Relaxed structures from a DFT study of an adlayer of C6H6 on Si/Ti-terminated Ti5Si3(0001)

They can include metastable forms and reference structures, such as a clean host or a free molecule. Learned potentials proposed many of the starting structures, and made any amorphous part.

A slab (C24H24Si36Ti54, net moment 1.2 μB), relaxed in rev-vdW-DF2 with the first 48 atoms held:
138
Lattice="12.894 0 0 -6.447 11.1665 0 0 0 25" pbc="T T F"
Si 6.447 0.807 6
Si 2.525 1.458 6
Si 10.369 1.458 6
Ti 0 1.858 6
Ti 4.838 2.793 6
Ti 8.056 2.793 6
Si 0 4.529 6
Si 3.922 5.18 6
Si 8.972 5.18 6
Ti 6.447 5.58 6
Ti -1.609 6.515 6
Ti 1.609 6.515 6
Si 6.447 8.251 6
Si -2.525 8.902 6
Si 2.525 8.902 6
Ti 0 9.303 6
Ti -4.838 10.237 6
Ti 4.838 10.237 6
Ti 4.298 0 7.276
Ti 8.596 0 7.276
Ti -2.149 3.722 7.276
Ti 2.149 3.722 7.276
Ti -4.298 7.444 7.276
Ti 4.298 7.444 7.276
Ti 1.609 0.929 8.552
Ti 11.285 0.929 8.552
Ti 6.447 1.864 8.552
Si 3.922 2.264 8.552
Si 8.972 2.264 8.552
Si 0 2.915 8.552
Ti 4.838 4.651 8.552
Ti 8.056 4.651 8.552
Ti 0 5.586 8.552
Si -2.525 5.987 8.552
Si 2.525 5.987 8.552
Si 6.447 6.637 8.552
Ti -1.609 8.373 8.552
Ti 1.609 8.373 8.552
Ti 6.447 9.308 8.552
Si -3.922 9.709 8.552
Si 3.922 9.709 8.552
Si 0 10.36 8.552
Ti 4.298 0 9.829
Ti 8.596 0 9.829
Ti -2.149 3.722 9.829
Ti 2.149 3.722 9.829
Ti -4.298 7.444 9.829
Ti 4.298 7.444 9.829
Ti -0.007 1.838 11.019
Ti 4.851 2.809 11.035
Ti 8.03 2.812 11.012
Ti -1.58 6.537 11.03
Ti 1.578 6.527 11.036
Ti -4.858 10.253 11.02
Si 6.447 0.779 11.12
Si -0.005 4.49 11.141
Si 3.887 5.204 11.123
Si 9 5.201 11.119
Ti 6.443 5.534 11.073
Si 6.443 8.208 11.134
Si 2.554 8.918 11.131
Ti -0.009 9.269 11.069
Ti 4.874 10.273 11.087
Si 2.557 1.485 11.161
Si 10.317 1.491 11.171
Si -2.573 8.923 11.175
Ti -2.166 3.764 12.498
Ti 2.154 3.77 12.497
Ti 8.571 7.423 12.504
Ti 4.278 7.457 12.495
Ti 2.133 11.126 12.498
Ti -2.121 11.165 12.496
Si 9.038 2.204 13.431
Ti 1.408 0.834 13.51
Ti 6.422 2.057 13.511
Si 3.787 2.195 13.486
Si 0.002 3.057 13.456
Ti -0.011 5.772 13.484
Si 6.42 6.654 13.546
Si -3.845 9.671 13.458
Ti 11.354 0.963 13.612
Ti 4.833 4.594 13.619
Ti 8.036 4.59 13.596
Si -2.557 5.988 13.556
Si 2.543 5.995 13.571
Ti -1.523 8.363 13.62
Ti 1.499 8.363 13.612
Ti 6.471 9.351 13.617
Si 3.909 9.703 13.57
Si -0.004 10.441 13.613
C -0.013 7.446 15.286
H -0.018 6.314 15.441
C 0.147 0.895 15.495
C 7.149 3.135 15.498
C 5.686 3.185 15.523
C -5.625 10.76 15.525
C 11.639 0.975 15.844
H 0.743 1.766 15.8
H 7.616 2.184 15.792
C 7.909 4.321 15.839
C 5.034 4.441 15.835
C 5.804 5.62 15.844
C 6.491 9.573 15.823
C 5.079 9.671 15.813
H 5.164 2.285 15.87
C 7.255 5.555 15.882
H -2.162 7.441 15.894
C 1.22 8.046 15.876
C -1.253 8.053 15.854
H -4.591 10.746 15.887
C 4.432 10.972 15.877
H 2.114 7.417 15.956
H 11.208 1.937 16.129
H 8.962 4.234 16.114
H 7.814 6.453 16.149
H 5.324 6.556 16.133
H 4.493 8.799 16.11
H 3.374 11.021 16.134
H 3.997 4.456 16.169
H 6.987 8.678 16.204
H 1.702 4.676 16.501
C -1.225 9.247 16.575
C 1.171 9.221 16.63
H -2.176 9.657 16.928
C -0.026 9.883 16.917
H 2.105 9.595 17.058
C 1.261 4.003 17.242
H -0.673 4.969 17.185
H 3.067 2.843 17.507
H -0.029 10.816 17.482
C -0.076 4.161 17.616
C 2.021 2.97 17.796
C -0.652 3.283 18.536
C 1.443 2.09 18.712
H -1.697 3.407 18.827
H 2.036 1.279 19.139
C 0.105 2.244 19.08
H -0.348 1.553 19.793

A slab (C24H24Si36Ti54, net moment 0.9 μB), relaxed in rev-vdW-DF2 with the first 48 atoms held:
138
Lattice="12.894 0 0 -6.447 11.1665 0 0 0 25" pbc="T T F"
Si 6.447 0.807 6
Si 2.525 1.458 6
Si 10.369 1.458 6
Ti 0 1.858 6
Ti 4.838 2.793 6
Ti 8.056 2.793 6
Si 0 4.529 6
Si 3.922 5.18 6
Si 8.972 5.18 6
Ti 6.447 5.58 6
Ti -1.609 6.515 6
Ti 1.609 6.515 6
Si 6.447 8.251 6
Si -2.525 8.902 6
Si 2.525 8.902 6
Ti 0 9.303 6
Ti -4.838 10.237 6
Ti 4.838 10.237 6
Ti 4.298 0 7.276
Ti 8.596 0 7.276
Ti -2.149 3.722 7.276
Ti 2.149 3.722 7.276
Ti -4.298 7.444 7.276
Ti 4.298 7.444 7.276
Ti 1.609 0.929 8.552
Ti 11.285 0.929 8.552
Ti 6.447 1.864 8.552
Si 3.922 2.264 8.552
Si 8.972 2.264 8.552
Si 0 2.915 8.552
Ti 4.838 4.651 8.552
Ti 8.056 4.651 8.552
Ti 0 5.586 8.552
Si -2.525 5.987 8.552
Si 2.525 5.987 8.552
Si 6.447 6.637 8.552
Ti -1.609 8.373 8.552
Ti 1.609 8.373 8.552
Ti 6.447 9.308 8.552
Si -3.922 9.709 8.552
Si 3.922 9.709 8.552
Si 0 10.36 8.552
Ti 4.298 0 9.829
Ti 8.596 0 9.829
Ti -2.149 3.722 9.829
Ti 2.149 3.722 9.829
Ti -4.298 7.444 9.829
Ti 4.298 7.444 9.829
Ti -0.01 1.827 11
Ti 4.849 2.808 11.029
Ti 8.02 2.812 11.008
Ti -4.861 10.246 11.004
Si 6.444 0.798 11.072
Si 3.898 5.193 11.094
Si 8.982 5.19 11.077
Ti 6.438 5.523 11.065
Ti -1.583 6.536 11.1
Ti 1.583 6.529 11.085
Si -2.569 8.92 11.149
Si 2.563 8.925 11.089
Ti -0.007 9.281 11.09
Ti 4.884 10.271 11.076
Si 2.56 1.483 11.181
Si 10.307 1.496 11.186
Si -0.007 4.487 11.15
Si 6.446 8.189 11.166
Ti -2.203 3.831 12.519
Ti 2.172 3.817 12.516
Ti 4.24 7.404 12.516
Ti 8.635 7.362 12.522
Ti 2.06 11.13 12.502
Ti -2.054 11.151 12.505
Si 9.042 2.202 13.424
Si -0.011 3.001 13.405
Ti 1.56 8.373 13.429
Si -3.851 9.668 13.404
Ti 1.383 0.807 13.502
Ti 6.417 2.048 13.487
Si 3.766 2.175 13.459
Si 6.431 6.669 13.515
Si 3.891 9.702 13.525
Ti 11.325 0.937 13.612
Ti 4.835 4.577 13.603
Ti 8.022 4.592 13.601
Ti -0.004 5.581 13.555
Ti -1.595 8.391 13.551
Ti 6.473 9.358 13.608
Si 2.482 6.037 13.735
Si -2.488 6.032 13.767
Si 0.003 10.349 13.759
C 0.049 0.934 15.509
C 5.716 3.112 15.472
C 7.182 3.12 15.483
C -5.653 10.833 15.488
C 11.531 0.905 15.824
H 5.226 2.175 15.766
H 7.682 2.194 15.797
C 5 4.317 15.837
C 7.874 4.343 15.83
H 0.025 6.098 15.85
C 6.554 9.6 15.831
C 4.407 10.841 15.832
H -4.604 10.883 15.807
H 0.584 1.825 15.858
C 5.701 5.528 15.895
C 7.149 5.543 15.88
C 5.15 9.594 15.851
H 11.026 1.826 16.121
H 3.954 4.25 16.135
H 8.919 4.304 16.139
H 4.617 8.684 16.129
H 3.346 10.815 16.088
H 5.173 6.441 16.177
H 7.667 6.463 16.156
H 7.123 8.73 16.166
C 0.105 5.235 16.539
H -3.341 9.257 16.55
H 2.248 5.35 16.611
H -1.633 7.469 16.632
H -2.026 4.959 16.675
C -2.313 9.507 16.821
C -1.349 8.498 16.863
C -1.05 4.63 17.038
C 1.362 4.843 16.999
H 3.731 0.449 17.102
C -1.963 10.822 17.14
C -0.033 8.801 17.232
H 0.717 8.008 17.271
C -0.653 11.122 17.51
C 0.312 10.11 17.56
H 6.067 0.981 17.769
C 1.469 3.819 17.941
H 1.336 10.348 17.857
C -0.944 3.614 17.988
H 2.453 3.507 18.301
H 11.051 3.139 18.387
C 0.316 3.201 18.431
H 0.397 2.399 19.166

A slab (C24H24Si36Ti54, net moment 1.8 μB), relaxed in rev-vdW-DF2 with the first 48 atoms held:
138
Lattice="12.894 0 0 -6.447 11.1665 0 0 0 25" pbc="T T F"
Si 6.447 0.807 6
Si 2.525 1.458 6
Si 10.369 1.458 6
Ti 0 1.858 6
Ti 4.838 2.793 6
Ti 8.056 2.793 6
Si 0 4.529 6
Si 3.922 5.18 6
Si 8.972 5.18 6
Ti 6.447 5.58 6
Ti -1.609 6.515 6
Ti 1.609 6.515 6
Si 6.447 8.251 6
Si -2.525 8.902 6
Si 2.525 8.902 6
Ti 0 9.303 6
Ti -4.838 10.237 6
Ti 4.838 10.237 6
Ti 4.298 0 7.276
Ti 8.596 0 7.276
Ti -2.149 3.722 7.276
Ti 2.149 3.722 7.276
Ti -4.298 7.444 7.276
Ti 4.298 7.444 7.276
Ti 1.609 0.929 8.552
Ti 11.285 0.929 8.552
Ti 6.447 1.864 8.552
Si 3.922 2.264 8.552
Si 8.972 2.264 8.552
Si 0 2.915 8.552
Ti 4.838 4.651 8.552
Ti 8.056 4.651 8.552
Ti 0 5.586 8.552
Si -2.525 5.987 8.552
Si 2.525 5.987 8.552
Si 6.447 6.637 8.552
Ti -1.609 8.373 8.552
Ti 1.609 8.373 8.552
Ti 6.447 9.308 8.552
Si -3.922 9.709 8.552
Si 3.922 9.709 8.552
Si 0 10.36 8.552
Ti 4.298 0 9.829
Ti 8.596 0 9.829
Ti -2.149 3.722 9.829
Ti 2.149 3.722 9.829
Ti -4.298 7.444 9.829
Ti 4.298 7.444 9.829
Ti 0.001 1.817 11.014
Ti 4.855 2.806 11.024
Ti 8.026 2.813 11.016
Ti -4.864 10.258 11.028
Ti 4.87 10.261 11.044
Si 6.444 0.79 11.093
Si 0 4.492 11.124
Si 3.9 5.191 11.101
Si 8.993 5.197 11.1
Ti 6.444 5.523 11.072
Ti -1.581 6.535 11.098
Ti 1.587 6.531 11.086
Si -2.558 8.92 11.117
Si 2.564 8.923 11.095
Ti 0.001 9.279 11.079
Si 2.568 1.487 11.167
Si 10.318 1.492 11.191
Si 6.445 8.197 11.172
Ti -2.165 3.813 12.518
Ti 2.162 3.802 12.517
Ti -4.259 7.409 12.523
Ti 4.25 7.401 12.522
Ti -2.093 11.14 12.509
Ti 2.085 11.139 12.505
Si 9.063 2.208 13.44
Ti 1.568 8.374 13.442
Ti 1.449 0.845 13.493
Ti 6.438 2.056 13.492
Si 3.794 2.186 13.46
Si 0.001 2.942 13.49
Ti -0.012 5.564 13.545
Si 6.443 6.68 13.525
Ti -1.616 8.413 13.537
Si -3.907 9.709 13.522
Si 3.88 9.688 13.532
Ti 11.357 0.864 13.599
Ti 4.85 4.579 13.604
Ti 8.046 4.608 13.612
Ti 6.422 9.419 13.603
Si -2.493 6.034 13.735
Si 2.481 6.025 13.732
Si 0.001 10.365 13.712
C 12.88 0.014 15.279
H 0.961 0.588 15.461
C 5.763 3.109 15.483
C 7.228 3.153 15.504
C 11.714 0.772 15.813
H 11.767 1.869 15.818
H 5.293 2.157 15.769
H 7.75 2.245 15.83
C 5.016 4.295 15.842
C 7.887 4.4 15.834
C 6.506 9.804 15.848
C 5.678 5.526 15.887
C 7.126 5.582 15.863
H 0.23 5.968 15.905
H 7.484 9.31 15.876
H 8.934 4.394 16.142
H 5.118 6.423 16.148
H 7.613 6.52 16.135
H 3.974 4.21 16.152
H 1.913 4.202 16.299
H -1.047 7.833 16.394
C 10.7 0.161 16.549
C -0.027 5.099 16.54
H -3.461 8.376 16.62
C 5.472 9.265 16.617
C -1.354 8.824 16.74
C 0.949 4.138 16.807
H 9.864 0.784 16.883
H -2.042 5.771 16.93
C -2.71 9.132 16.868
C 4.311 9.98 16.924
H 5.607 8.262 17.029
H 0.675 9.532 16.965
C -1.282 5.018 17.148
C -0.384 9.776 17.073
C -3.099 10.399 17.317
H -4.16 10.641 17.416
H 3.508 9.523 17.502
C -0.772 11.034 17.528
C 4.316 0.18 17.642
C 0.674 3.095 17.693
H 6.431 0.611 17.793
H 1.434 2.337 17.897
H 4.014 1.17 17.995
C -1.555 3.974 18.034
C -0.576 3.017 18.309
H 10.361 3.911 18.517
H -0.793 2.197 18.996

A slab (C24H24Si36Ti54, net moment 1.2 μB), relaxed in rev-vdW-DF2 with the first 48 atoms held:
138
Lattice="12.894 0 0 -6.447 11.1665 0 0 0 25" pbc="T T F"
Si 6.447 0.807 6
Si 2.525 1.458 6
Si 10.369 1.458 6
Ti 0 1.858 6
Ti 4.838 2.793 6
Ti 8.056 2.793 6
Si 0 4.529 6
Si 3.922 5.18 6
Si 8.972 5.18 6
Ti 6.447 5.58 6
Ti -1.609 6.515 6
Ti 1.609 6.515 6
Si 6.447 8.251 6
Si -2.525 8.902 6
Si 2.525 8.902 6
Ti 0 9.303 6
Ti -4.838 10.237 6
Ti 4.838 10.237 6
Ti 4.298 0 7.276
Ti 8.596 0 7.276
Ti -2.149 3.722 7.276
Ti 2.149 3.722 7.276
Ti -4.298 7.444 7.276
Ti 4.298 7.444 7.276
Ti 1.609 0.929 8.552
Ti 11.285 0.929 8.552
Ti 6.447 1.864 8.552
Si 3.922 2.264 8.552
Si 8.972 2.264 8.552
Si 0 2.915 8.552
Ti 4.838 4.651 8.552
Ti 8.056 4.651 8.552
Ti 0 5.586 8.552
Si -2.525 5.987 8.552
Si 2.525 5.987 8.552
Si 6.447 6.637 8.552
Ti -1.609 8.373 8.552
Ti 1.609 8.373 8.552
Ti 6.447 9.308 8.552
Si -3.922 9.709 8.552
Si 3.922 9.709 8.552
Si 0 10.36 8.552
Ti 4.298 0 9.829
Ti 8.596 0 9.829
Ti -2.149 3.722 9.829
Ti 2.149 3.722 9.829
Ti -4.298 7.444 9.829
Ti 4.298 7.444 9.829
Ti 0 1.828 11.035
Ti 4.856 2.811 11.025
Ti 8.039 2.808 11.018
Ti -1.582 6.538 11.028
Ti 1.575 6.534 11.036
Ti -4.864 10.266 11.033
Si 6.448 0.771 11.137
Si 2.563 1.491 11.146
Si -0.002 4.502 11.109
Si 3.883 5.207 11.14
Si 9.011 5.203 11.141
Ti 6.445 5.53 11.08
Si -2.565 8.923 11.139
Si 2.552 8.916 11.134
Ti -0.006 9.265 11.054
Ti 4.863 10.261 11.07
Si 10.329 1.485 11.194
Si 6.444 8.214 11.153
Ti -2.12 3.751 12.504
Ti 2.121 3.756 12.499
Ti 4.287 7.468 12.517
Ti 8.587 7.455 12.503
Ti 2.15 11.128 12.504
Ti -2.15 11.158 12.489
Si 9.06 2.21 13.446
Ti 1.463 0.864 13.486
Ti 6.437 2.074 13.511
Si 3.806 2.21 13.464
Ti -0.008 5.767 13.483
Si -2.563 5.979 13.539
Si 6.439 6.666 13.548
Si -3.886 9.706 13.535
Si 0.008 2.978 13.564
Ti 4.838 4.596 13.619
Ti 8.043 4.603 13.613
Si 2.542 5.988 13.567
Ti -1.531 8.358 13.593
Ti 1.498 8.366 13.617
Ti 6.438 9.422 13.623
Si 3.897 9.699 13.617
Si -0.013 10.45 13.565
Ti 11.376 0.878 13.654
C 0.072 0.029 15.281
C -0.036 7.457 15.288
H 1.043 0.617 15.429
C 5.732 3.155 15.515
C 7.196 3.174 15.517
H 0.003 6.329 15.46
H 5.249 2.22 15.831
H 7.706 2.257 15.841
C 5.008 4.365 15.848
C 7.883 4.409 15.839
C -1.3 8.031 15.834
C 1.168 8.132 15.848
C 11.822 0.78 15.874
H -1.021 1.878 15.875
C 5.7 5.583 15.87
C 7.152 5.607 15.862
H -2.179 7.383 15.904
H 2.102 7.562 15.938
H -5.242 9.369 15.86
C 6.658 9.832 15.87
H 8.932 4.385 16.141
H 5.163 6.495 16.133
H 7.659 6.535 16.133
H 1.593 4.168 16.176
H 3.966 4.311 16.168
C -1.325 9.257 16.503
C 1.071 9.358 16.513
C 10.898 0.177 16.726
H 2.8 2.068 16.735
C 5.704 9.3 16.737
H -2.292 9.637 16.844
H 1.996 9.83 16.846
C -0.155 9.969 16.791
C 1.243 3.542 17.002
H 10.093 0.8 17.13
C 4.571 10.012 17.136
H 5.895 8.313 17.17
C 1.917 2.358 17.312
H -0.197 10.936 17.293
H -0.419 4.836 17.487
C 0.108 3.909 17.729
H 3.86 9.569 17.832
C 1.451 1.537 18.341
H 1.971 0.605 18.575
C -0.355 3.089 18.761
C 0.314 1.902 19.064
H -1.243 3.375 19.328
H -0.055 1.256 19.862
